Relaxed structures from a DFT study of C at the Σ11 (332)[1-10] symmetric tilt grain boundary in fcc Cu

They can include metastable forms and reference structures, such as a clean host or a free molecule. Learned potentials proposed many of the starting structures, and made any amorphous part.

A periodic cell (1 C and 247 Cu atoms), relaxed in r2SCAN with the first 40 atoms held:
248
Lattice="10.1135 0 0 5.0567 11.8591 0 0 0 24.1077" pbc="T T T"
Cu 1.264 0.145 0.593
Cu 3.793 0.145 0.593
Cu 6.321 0.145 0.593
Cu 8.849 0.145 0.593
Cu 2.528 2.314 0.646
Cu 5.057 2.314 0.646
Cu 7.585 2.314 0.646
Cu 10.113 2.314 0.646
Cu 3.793 4.415 1.07
Cu 6.321 4.415 1.07
Cu 8.849 4.415 1.07
Cu 11.377 4.415 1.07
Cu 5.057 6.715 1.414
Cu 7.585 6.715 1.414
Cu 10.113 6.715 1.414
Cu 12.641 6.715 1.414
Cu 6.321 8.959 1.498
Cu 8.849 8.959 1.498
Cu 11.377 8.959 1.498
Cu 13.906 8.959 1.498
Cu 3.793 3.03 22.609
Cu 6.321 3.03 22.609
Cu 8.849 3.03 22.609
Cu 11.377 3.03 22.609
Cu 2.528 0.786 22.694
Cu 5.057 0.786 22.694
Cu 7.585 0.786 22.694
Cu 10.113 0.786 22.694
Cu 6.321 10.344 23.037
Cu 8.849 10.344 23.037
Cu 11.377 10.344 23.037
Cu 13.906 10.344 23.037
Cu 3.793 6.074 23.515
Cu 6.321 6.074 23.515
Cu 8.849 6.074 23.515
Cu 11.377 6.074 23.515
Cu 5.057 8.244 23.462
Cu 7.585 8.244 23.462
Cu 10.113 8.244 23.462
Cu 12.641 8.244 23.462
Cu 5.057 10.945 2.368
Cu 7.586 10.945 2.367
Cu 10.113 10.945 2.366
Cu 12.64 10.945 2.368
Cu 1.262 1.304 2.702
Cu 3.792 1.305 2.697
Cu 6.32 1.306 2.696
Cu 8.85 1.304 2.701
Cu 2.527 3.448 2.983
Cu 5.056 3.448 2.983
Cu 7.584 3.448 2.983
Cu 10.112 3.449 2.986
Cu 3.793 5.651 3.292
Cu 6.319 5.651 3.291
Cu 8.849 5.653 3.298
Cu 11.376 5.653 3.3
Cu 5.057 7.89 3.569
Cu 7.59 7.886 3.577
Cu 10.115 7.884 3.584
Cu 12.639 7.884 3.58
Cu 6.325 9.936 4.191
Cu 8.853 9.936 4.194
Cu 11.373 9.935 4.195
Cu 13.902 9.936 4.192
Cu 2.528 0.229 4.617
Cu 5.057 0.231 4.615
Cu 7.586 0.229 4.617
Cu 10.113 0.222 4.627
Cu 1.263 2.409 4.923
Cu 3.792 2.408 4.919
Cu 6.321 2.407 4.92
Cu 8.85 2.409 4.923
Cu 2.53 4.591 5.203
Cu 5.057 4.592 5.205
Cu 7.583 4.591 5.202
Cu 10.113 4.594 5.211
Cu 3.795 6.79 5.505
Cu 6.323 6.79 5.504
Cu 8.854 6.789 5.527
Cu 11.375 6.789 5.53
Cu 5.057 8.905 6.018
Cu 7.598 8.898 6.033
Cu 12.63 8.896 6.036
Cu 10.114 8.895 6.053
Cu 6.327 11.005 6.549
Cu 8.849 11.016 6.537
Cu 11.379 11.015 6.539
Cu 13.899 11.004 6.551
Cu 2.526 1.343 6.848
Cu 5.057 1.341 6.847
Cu 7.587 1.343 6.848
Cu 10.114 1.343 6.849
Cu 3.795 3.524 7.13
Cu 6.321 3.523 7.13
Cu 8.851 3.529 7.133
Cu 11.378 3.53 7.133
Cu 2.524 5.705 7.417
Cu 5.059 5.71 7.423
Cu 7.592 5.703 7.417
Cu 10.113 5.712 7.458
Cu 3.796 7.871 7.84
Cu 6.321 7.872 7.839
Cu 8.879 7.831 7.912
Cu 11.349 7.829 7.914
Cu 5.057 9.92 8.476
Cu 7.604 9.894 8.494
Cu 10.113 9.917 8.465
Cu 12.623 9.893 8.497
Cu 1.264 0.29 8.771
Cu 3.79 0.29 8.768
Cu 6.321 0.29 8.768
Cu 8.847 0.29 8.771
Cu 2.528 2.487 9.069
Cu 5.057 2.487 9.077
Cu 7.586 2.486 9.07
Cu 10.115 2.5 9.068
Cu 3.793 4.632 9.344
Cu 6.317 4.631 9.345
Cu 8.849 4.651 9.341
Cu 11.374 4.656 9.341
Cu 7.531 6.827 9.617
Cu 12.699 6.827 9.619
Cu 5.058 6.859 9.666
Cu 8.859 8.727 10.511
Cu 11.364 8.725 10.508
Cu 3.788 8.833 10.549
Cu 6.322 8.836 10.548
Cu 5.054 11.087 10.645
Cu 7.59 11.061 10.645
Cu 10.112 11.075 10.629
Cu 12.633 11.063 10.646
Cu 3.784 1.548 11.006
Cu 6.339 1.548 11.007
Cu 1.264 1.555 10.999
Cu 8.86 1.555 10.999
Cu 5.059 3.648 11.388
Cu 2.501 3.698 11.375
Cu 7.615 3.697 11.375
Cu 10.115 3.702 11.364
Cu 3.791 5.826 11.445
Cu 6.33 5.826 11.446
Cu 8.904 5.969 11.352
Cu 11.333 5.97 11.355
C 10.111 7.618 11.63
Cu 6.322 11.735 12.641
Cu 8.857 11.713 12.642
Cu 11.366 11.713 12.643
Cu 13.9 11.737 12.642
Cu 10.112 9.526 12.671
Cu 5.055 9.559 12.694
Cu 7.559 9.565 12.713
Cu 12.663 9.567 12.713
Cu 3.797 7.455 13.141
Cu 6.306 7.455 13.142
Cu 8.82 7.453 13.19
Cu 11.399 7.45 13.193
Cu 10.113 5.128 13.434
Cu 2.513 5.16 13.429
Cu 5.057 5.153 13.446
Cu 7.601 5.16 13.429
Cu 1.263 2.9 13.498
Cu 3.79 2.908 13.503
Cu 6.326 2.906 13.504
Cu 8.852 2.9 13.499
Cu 2.53 0.934 14.409
Cu 5.055 0.932 14.409
Cu 7.581 0.933 14.411
Cu 10.113 0.929 14.413
Cu 8.85 10.56 14.745
Cu 11.372 10.56 14.747
Cu 6.318 10.569 14.751
Cu 13.903 10.57 14.752
Cu 5.053 8.428 15.049
Cu 7.573 8.419 15.061
Cu 10.11 8.422 15.077
Cu 12.648 8.42 15.064
Cu 3.787 6.208 15.337
Cu 6.323 6.208 15.337
Cu 8.846 6.198 15.358
Cu 11.377 6.197 15.359
Cu 2.529 3.973 15.597
Cu 5.057 3.977 15.607
Cu 7.586 3.972 15.596
Cu 10.114 3.972 15.6
Cu 1.264 1.93 16.238
Cu 3.793 1.93 16.236
Cu 6.319 1.929 16.236
Cu 8.849 1.929 16.239
Cu 5.057 11.641 16.669
Cu 7.587 11.641 16.663
Cu 10.113 11.638 16.665
Cu 12.639 11.639 16.665
Cu 6.319 9.463 16.981
Cu 8.848 9.461 16.981
Cu 11.379 9.46 16.982
Cu 13.907 9.462 16.982
Cu 5.056 7.27 17.253
Cu 7.583 7.268 17.27
Cu 10.112 7.266 17.274
Cu 12.641 7.268 17.271
Cu 3.79 5.073 17.557
Cu 6.325 5.074 17.555
Cu 8.85 5.067 17.568
Cu 11.379 5.066 17.569
Cu 2.529 2.966 18.076
Cu 5.056 2.969 18.076
Cu 7.584 2.965 18.075
Cu 10.113 2.966 18.076
Cu 1.264 0.857 18.589
Cu 3.792 0.858 18.587
Cu 6.319 0.858 18.588
Cu 8.847 0.856 18.589
Cu 5.056 10.525 18.902
Cu 7.585 10.525 18.897
Cu 10.113 10.525 18.899
Cu 12.641 10.525 18.899
Cu 3.792 8.337 19.187
Cu 6.317 8.338 19.187
Cu 8.847 8.339 19.191
Cu 11.376 8.339 19.192
Cu 5.055 6.155 19.483
Cu 7.585 6.155 19.49
Cu 10.113 6.154 19.491
Cu 12.639 6.154 19.491
Cu 3.791 4.007 19.916
Cu 6.321 4.007 19.916
Cu 8.848 4.002 19.921
Cu 11.378 4.002 19.921
Cu 2.528 1.953 20.53
Cu 5.055 1.956 20.53
Cu 7.583 1.954 20.53
Cu 10.112 1.953 20.529
Cu 6.321 11.581 20.812
Cu 8.849 11.582 20.811
Cu 11.377 11.582 20.811
Cu 13.906 11.581 20.813
Cu 5.056 9.378 21.123
Cu 7.583 9.379 21.121
Cu 10.113 9.38 21.123
Cu 12.642 9.379 21.122
Cu 3.793 7.233 21.408
Cu 6.321 7.233 21.408
Cu 8.849 7.235 21.41
Cu 11.378 7.235 21.41
Cu 2.529 5.016 21.744
Cu 5.057 5.015 21.741
Cu 7.585 5.016 21.743
Cu 10.113 5.015 21.742

A slab (1 C and 248 Cu atoms), relaxed in r2SCAN with the first 40 atoms held:
249
Lattice="10.1135 0 0 5.0567 11.8591 0 0 0 36.2" pbc="T T F"
Cu 3.795 3.041 16.538
Cu 6.323 3.041 16.538
Cu 8.852 3.041 16.538
Cu 11.379 3.041 16.538
Cu 2.531 0.816 16.65
Cu 5.059 0.816 16.65
Cu 7.587 0.816 16.65
Cu 10.115 0.816 16.65
Cu 6.323 10.397 17.02
Cu 8.852 10.397 17.02
Cu 11.379 10.397 17.02
Cu 13.908 10.397 17.02
Cu 3.795 6.149 17.54
Cu 6.323 6.149 17.54
Cu 8.852 6.149 17.54
Cu 11.379 6.149 17.54
Cu 5.059 8.313 17.496
Cu 7.587 8.313 17.496
Cu 10.115 8.313 17.496
Cu 12.644 8.313 17.496
Cu 1.266 0.22 18.663
Cu 3.795 0.22 18.663
Cu 6.323 0.22 18.663
Cu 8.852 0.22 18.663
Cu 2.531 2.384 18.707
Cu 5.059 2.384 18.707
Cu 7.587 2.384 18.707
Cu 10.115 2.384 18.707
Cu 3.795 4.467 19.183
Cu 6.323 4.467 19.183
Cu 8.852 4.467 19.183
Cu 11.379 4.467 19.183
Cu 5.059 6.745 19.553
Cu 7.587 6.745 19.553
Cu 10.115 6.745 19.553
Cu 12.644 6.745 19.553
Cu 6.323 8.971 19.665
Cu 8.852 8.971 19.665
Cu 11.379 8.971 19.665
Cu 13.908 8.971 19.665
Cu 1.246 0.036 6.515
Cu 8.869 0.036 6.516
Cu 8.845 11.645 6.521
Cu 11.384 11.646 6.521
C 10.115 1.554 6.727
Cu 10.114 9.509 6.791
Cu 5.058 9.601 6.795
Cu 7.558 9.569 6.793
Cu 12.67 9.57 6.793
Cu 3.794 7.381 7.12
Cu 6.321 7.381 7.12
Cu 8.846 7.361 7.124
Cu 11.382 7.361 7.124
Cu 2.518 5.171 7.45
Cu 10.113 5.167 7.445
Cu 1.244 2.891 7.54
Cu 8.872 2.891 7.541
Cu 5.057 5.206 7.46
Cu 7.597 5.171 7.451
Cu 3.794 3.039 7.809
Cu 6.32 3.04 7.809
Cu 2.583 0.928 8.349
Cu 5.057 0.944 8.279
Cu 7.531 0.929 8.348
Cu 10.115 0.858 8.534
Cu 6.334 10.596 8.71
Cu 8.855 10.593 8.706
Cu 11.374 10.593 8.705
Cu 13.895 10.596 8.71
Cu 5.058 8.419 9.012
Cu 7.589 8.41 9.017
Cu 10.115 8.407 9.02
Cu 12.641 8.41 9.017
Cu 3.788 6.23 9.35
Cu 6.327 6.23 9.349
Cu 8.857 6.216 9.345
Cu 11.371 6.216 9.345
Cu 10.115 3.999 9.64
Cu 2.497 4.028 9.663
Cu 7.619 4.027 9.663
Cu 5.058 4.067 9.717
Cu 3.805 1.949 10.207
Cu 6.314 1.949 10.207
Cu 1.285 1.937 10.253
Cu 8.833 1.938 10.252
Cu 7.592 11.655 10.626
Cu 10.117 11.666 10.603
Cu 12.642 11.655 10.626
Cu 5.06 11.625 10.689
Cu 6.326 9.468 10.937
Cu 8.853 9.478 10.931
Cu 11.38 9.478 10.931
Cu 13.907 9.467 10.936
Cu 5.06 7.295 11.256
Cu 7.595 7.292 11.255
Cu 10.116 7.294 11.26
Cu 12.638 7.292 11.255
Cu 3.786 5.123 11.606
Cu 6.333 5.124 11.605
Cu 8.858 5.111 11.594
Cu 11.376 5.111 11.595
Cu 2.538 2.998 12.08
Cu 5.058 3.001 12.076
Cu 7.579 3 12.079
Cu 10.115 2.996 12.08
Cu 3.799 0.873 12.542
Cu 6.319 0.873 12.542
Cu 1.269 0.871 12.564
Cu 8.847 0.87 12.565
Cu 10.114 10.548 12.85
Cu 5.057 10.525 12.89
Cu 7.585 10.543 12.862
Cu 12.643 10.542 12.861
Cu 3.791 8.364 13.174
Cu 6.324 8.364 13.176
Cu 8.85 8.373 13.175
Cu 11.378 8.373 13.173
Cu 5.058 6.196 13.513
Cu 7.592 6.197 13.516
Cu 10.114 6.198 13.513
Cu 12.637 6.197 13.514
Cu 3.796 4.043 13.944
Cu 6.322 4.043 13.944
Cu 8.851 4.041 13.942
Cu 11.38 4.04 13.941
Cu 2.534 1.967 14.479
Cu 5.06 1.968 14.48
Cu 7.586 1.968 14.48
Cu 10.117 1.969 14.483
Cu 6.323 11.601 14.779
Cu 8.852 11.604 14.77
Cu 11.379 11.605 14.771
Cu 13.908 11.601 14.78
Cu 5.059 9.406 15.12
Cu 7.587 9.417 15.11
Cu 10.116 9.422 15.104
Cu 12.644 9.418 15.112
Cu 3.793 7.284 15.424
Cu 6.325 7.284 15.423
Cu 8.854 7.291 15.425
Cu 11.379 7.291 15.426
Cu 2.529 5.07 15.772
Cu 5.059 5.07 15.774
Cu 7.588 5.07 15.773
Cu 10.116 5.071 15.771
Cu 5.059 10.999 20.428
Cu 7.588 10.999 20.428
Cu 10.115 10.998 20.427
Cu 12.644 10.999 20.427
Cu 1.266 1.371 20.764
Cu 3.794 1.371 20.763
Cu 6.323 1.371 20.763
Cu 8.851 1.371 20.764
Cu 2.529 3.498 21.094
Cu 5.058 3.498 21.093
Cu 7.586 3.498 21.094
Cu 10.114 3.498 21.094
Cu 3.793 5.675 21.437
Cu 6.322 5.675 21.437
Cu 8.85 5.676 21.436
Cu 11.378 5.676 21.436
Cu 5.056 7.885 21.735
Cu 7.585 7.885 21.735
Cu 10.113 7.885 21.737
Cu 12.641 7.885 21.735
Cu 6.321 9.959 22.257
Cu 8.849 9.959 22.257
Cu 11.377 9.959 22.257
Cu 13.905 9.959 22.257
Cu 2.526 0.278 22.657
Cu 5.054 0.277 22.657
Cu 7.583 0.277 22.657
Cu 10.112 0.278 22.658
Cu 1.262 2.449 23.016
Cu 3.79 2.448 23.015
Cu 6.318 2.448 23.015
Cu 8.847 2.449 23.015
Cu 2.526 4.616 23.353
Cu 5.055 4.616 23.352
Cu 7.584 4.616 23.353
Cu 10.112 4.616 23.353
Cu 3.791 6.79 23.679
Cu 6.32 6.79 23.68
Cu 8.848 6.79 23.681
Cu 11.377 6.79 23.68
Cu 5.057 8.905 24.139
Cu 7.586 8.905 24.14
Cu 10.114 8.905 24.141
Cu 12.642 8.905 24.139
Cu 6.323 11.055 24.548
Cu 8.851 11.055 24.548
Cu 11.379 11.055 24.548
Cu 13.907 11.055 24.547
Cu 2.53 1.368 24.915
Cu 5.058 1.368 24.916
Cu 7.587 1.368 24.915
Cu 10.115 1.368 24.916
Cu 3.794 3.544 25.267
Cu 6.322 3.543 25.267
Cu 8.851 3.543 25.267
Cu 11.379 3.544 25.267
Cu 2.53 5.719 25.612
Cu 5.058 5.719 25.611
Cu 7.586 5.719 25.612
Cu 10.115 5.719 25.613
Cu 3.792 7.84 26.035
Cu 6.321 7.84 26.035
Cu 8.849 7.84 26.036
Cu 11.378 7.84 26.036
Cu 5.056 9.981 26.447
Cu 7.585 9.981 26.447
Cu 10.113 9.982 26.448
Cu 12.641 9.981 26.447
Cu 1.263 0.289 26.809
Cu 3.791 0.289 26.81
Cu 6.319 0.289 26.81
Cu 8.848 0.289 26.809
Cu 2.527 2.461 27.165
Cu 5.056 2.461 27.164
Cu 7.584 2.46 27.164
Cu 10.112 2.46 27.165
Cu 3.791 4.644 27.502
Cu 6.319 4.644 27.502
Cu 8.847 4.644 27.503
Cu 11.376 4.644 27.503
Cu 5.054 6.835 27.963
Cu 7.582 6.835 27.964
Cu 10.111 6.835 27.964
Cu 12.639 6.835 27.964
Cu 6.318 8.95 28.351
Cu 8.847 8.949 28.352
Cu 11.375 8.949 28.352
Cu 13.904 8.95 28.351
Cu 5.054 11.094 28.702
Cu 7.582 11.094 28.703
Cu 10.11 11.094 28.703
Cu 12.639 11.094 28.702
Cu 1.261 1.381 29.055
Cu 3.79 1.381 29.055
Cu 6.318 1.381 29.055
Cu 8.846 1.38 29.055
Cu 2.525 3.518 29.405
Cu 5.053 3.518 29.405
Cu 7.582 3.518 29.405
Cu 10.11 3.518 29.405
Cu 3.789 5.633 29.707
Cu 6.317 5.633 29.706
Cu 8.846 5.633 29.707
Cu 11.374 5.633 29.707

A slab (1 C and 248 Cu atoms), relaxed in r2SCAN with the first 40 atoms held:
249
Lattice="10.1135 0 0 5.0567 11.8591 0 0 0 36.2" pbc="T T F"
Cu 3.795 3.041 16.538
Cu 6.323 3.041 16.538
Cu 8.852 3.041 16.538
Cu 11.379 3.041 16.538
Cu 2.531 0.816 16.65
Cu 5.059 0.816 16.65
Cu 7.587 0.816 16.65
Cu 10.115 0.816 16.65
Cu 6.323 10.397 17.02
Cu 8.852 10.397 17.02
Cu 11.379 10.397 17.02
Cu 13.908 10.397 17.02
Cu 3.795 6.149 17.54
Cu 6.323 6.149 17.54
Cu 8.852 6.149 17.54
Cu 11.379 6.149 17.54
Cu 5.059 8.313 17.496
Cu 7.587 8.313 17.496
Cu 10.115 8.313 17.496
Cu 12.644 8.313 17.496
Cu 1.266 0.22 18.663
Cu 3.795 0.22 18.663
Cu 6.323 0.22 18.663
Cu 8.852 0.22 18.663
Cu 2.531 2.384 18.707
Cu 5.059 2.384 18.707
Cu 7.587 2.384 18.707
Cu 10.115 2.384 18.707
Cu 3.795 4.467 19.183
Cu 6.323 4.467 19.183
Cu 8.852 4.467 19.183
Cu 11.379 4.467 19.183
Cu 5.059 6.745 19.553
Cu 7.587 6.745 19.553
Cu 10.115 6.745 19.553
Cu 12.644 6.745 19.553
Cu 6.323 8.971 19.665
Cu 8.852 8.971 19.665
Cu 11.379 8.971 19.665
Cu 13.908 8.971 19.665
Cu 6.32 11.562 6.496
Cu 8.848 11.562 6.495
Cu 11.376 11.562 6.495
Cu 13.905 11.563 6.495
Cu 5.056 9.448 6.797
Cu 7.584 9.447 6.798
Cu 10.112 9.447 6.797
Cu 12.641 9.448 6.797
Cu 3.792 7.311 7.148
Cu 6.32 7.31 7.148
Cu 8.848 7.31 7.148
Cu 11.377 7.311 7.148
Cu 2.528 5.164 7.5
Cu 5.056 5.164 7.5
Cu 7.584 5.165 7.5
Cu 10.112 5.164 7.5
Cu 3.792 3.02 7.851
Cu 6.321 3.02 7.851
Cu 8.849 3.02 7.852
Cu 11.378 3.02 7.852
Cu 2.528 0.905 8.239
Cu 5.056 0.905 8.238
Cu 7.585 0.905 8.239
Cu 10.113 0.905 8.239
Cu 6.322 10.574 8.701
Cu 8.85 10.574 8.701
Cu 11.378 10.574 8.701
Cu 13.907 10.574 8.701
Cu 5.058 8.39 9.039
Cu 7.586 8.39 9.04
Cu 10.114 8.39 9.039
Cu 12.643 8.39 9.039
Cu 3.793 6.219 9.393
Cu 6.321 6.219 9.394
Cu 8.85 6.218 9.393
Cu 11.378 6.218 9.393
Cu 2.53 4.052 9.756
Cu 5.058 4.052 9.756
Cu 7.587 4.052 9.756
Cu 10.115 4.051 9.756
Cu 1.267 1.91 10.168
Cu 3.795 1.911 10.167
Cu 6.323 1.911 10.167
Cu 8.852 1.91 10.168
Cu 5.06 11.649 10.592
Cu 7.589 11.649 10.592
Cu 10.117 11.649 10.591
Cu 12.645 11.649 10.591
Cu 6.324 9.474 10.937
Cu 8.853 9.474 10.937
Cu 11.381 9.473 10.936
Cu 13.909 9.474 10.936
Cu 5.06 7.298 11.288
Cu 7.588 7.297 11.288
Cu 10.117 7.297 11.288
Cu 12.645 7.298 11.287
Cu 3.796 5.125 11.655
Cu 6.325 5.125 11.655
Cu 8.853 5.125 11.655
Cu 11.381 5.125 11.655
Cu 2.53 2.975 12.063
Cu 5.059 2.975 12.063
Cu 7.587 2.975 12.063
Cu 10.115 2.975 12.064
Cu 1.264 0.861 12.524
Cu 3.793 0.861 12.524
Cu 6.322 0.861 12.522
Cu 8.85 0.861 12.523
Cu 12.642 10.546 12.85
Cu 5.057 10.546 12.852
Cu 7.585 10.546 12.852
Cu 10.114 10.546 12.851
Cu 3.791 8.378 13.187
Cu 6.32 8.378 13.188
Cu 8.848 8.378 13.188
Cu 11.377 8.378 13.187
Cu 5.056 6.207 13.546
Cu 7.584 6.207 13.546
Cu 10.113 6.207 13.546
Cu 12.641 6.207 13.546
Cu 3.793 4.029 13.946
Cu 6.321 4.029 13.946
Cu 8.85 4.029 13.946
Cu 11.378 4.029 13.946
Cu 2.529 1.955 14.467
Cu 5.058 1.955 14.467
Cu 7.586 1.955 14.467
Cu 10.114 1.956 14.468
Cu 6.322 11.605 14.768
Cu 8.851 11.605 14.766
Cu 11.379 11.605 14.765
Cu 13.907 11.605 14.767
Cu 5.058 9.427 15.11
Cu 7.586 9.427 15.11
Cu 10.114 9.427 15.109
Cu 12.643 9.428 15.11
Cu 3.795 7.3 15.44
Cu 6.323 7.3 15.44
Cu 8.851 7.3 15.44
Cu 11.379 7.301 15.44
Cu 2.53 5.069 15.776
Cu 5.059 5.069 15.776
Cu 7.587 5.068 15.776
Cu 10.116 5.069 15.776
Cu 5.058 11.004 20.431
Cu 7.585 11.002 20.427
Cu 10.116 10.999 20.423
Cu 12.644 11.001 20.428
Cu 1.266 1.37 20.768
Cu 3.795 1.368 20.767
Cu 6.324 1.369 20.769
Cu 8.853 1.368 20.77
Cu 2.53 3.494 21.096
Cu 5.06 3.494 21.093
Cu 7.588 3.494 21.097
Cu 10.116 3.492 21.096
Cu 3.797 5.673 21.435
Cu 6.326 5.673 21.438
Cu 8.853 5.67 21.433
Cu 11.381 5.672 21.433
Cu 5.062 7.888 21.734
Cu 7.586 7.884 21.733
Cu 10.116 7.886 21.728
Cu 12.649 7.889 21.729
Cu 8.848 9.962 22.246
Cu 6.32 9.965 22.254
Cu 11.38 9.963 22.251
Cu 13.909 9.968 22.257
Cu 2.527 0.279 22.663
Cu 5.058 0.272 22.66
Cu 7.585 0.277 22.668
Cu 10.114 0.282 22.676
Cu 1.266 2.449 23.032
Cu 3.793 2.445 23.015
Cu 6.322 2.445 23.025
Cu 8.852 2.446 23.028
Cu 2.531 4.614 23.356
Cu 5.062 4.611 23.351
Cu 7.591 4.611 23.358
Cu 10.12 4.61 23.356
Cu 3.797 6.788 23.672
Cu 6.324 6.787 23.683
Cu 8.854 6.783 23.667
Cu 11.383 6.79 23.663
Cu 5.056 8.912 24.133
Cu 7.577 8.909 24.12
Cu 10.111 8.911 24.115
Cu 12.648 8.913 24.125
Cu 8.849 11.046 24.547
Cu 11.38 11.048 24.558
Cu 6.322 11.057 24.558
Cu 13.906 11.06 24.568
Cu 2.534 1.366 24.927
Cu 5.062 1.358 24.918
Cu 7.592 1.367 24.932
Cu 10.122 1.381 24.948
Cu 3.803 3.533 25.262
Cu 6.332 3.538 25.277
Cu 8.866 3.54 25.282
Cu 11.393 3.551 25.308
Cu 2.538 5.714 25.611
Cu 5.067 5.712 25.608
Cu 7.6 5.711 25.614
Cu 10.136 5.703 25.611
Cu 3.799 7.847 26.01
Cu 6.305 7.84 26.025
Cu 8.824 7.847 25.977
Cu 11.374 7.851 25.983
Cu 5.049 9.984 26.454
Cu 7.583 9.966 26.452
Cu 10.114 9.957 26.456
Cu 12.633 9.968 26.47
Cu 1.267 0.286 26.819
Cu 3.804 0.258 26.805
Cu 6.332 0.277 26.822
Cu 8.858 0.303 26.84
Cu 2.558 2.437 27.177
Cu 5.08 2.438 27.169
Cu 7.609 2.466 27.185
Cu 10.147 2.497 27.226
Cu 3.833 4.618 27.48
Cu 6.337 4.638 27.51
Cu 8.875 4.646 27.517
Cu 11.442 4.698 27.62
Cu 10.033 6.864 27.828
Cu 7.531 6.838 27.933
Cu 12.642 6.875 27.876
Cu 5.01 6.816 27.975
Cu 6.299 8.941 28.351
Cu 8.836 8.924 28.383
Cu 11.364 8.901 28.42
Cu 13.899 8.948 28.366
Cu 10.147 11.048 28.703
Cu 5.053 11.088 28.715
Cu 7.594 11.063 28.702
Cu 12.657 11.092 28.719
Cu 1.277 1.326 29.072
Cu 3.865 1.29 29.053
Cu 6.368 1.377 29.064
Cu 8.892 1.434 29.088
Cu 5.087 3.497 29.402
Cu 7.636 3.561 29.415
Cu 2.634 3.29 29.485
Cu 10.218 3.666 29.516
C 11.786 4.877 29.701
Cu 3.543 5.562 29.698
Cu 6.24 5.637 29.701
Cu 8.794 5.756 29.692
Cu 11.178 6.618 29.854
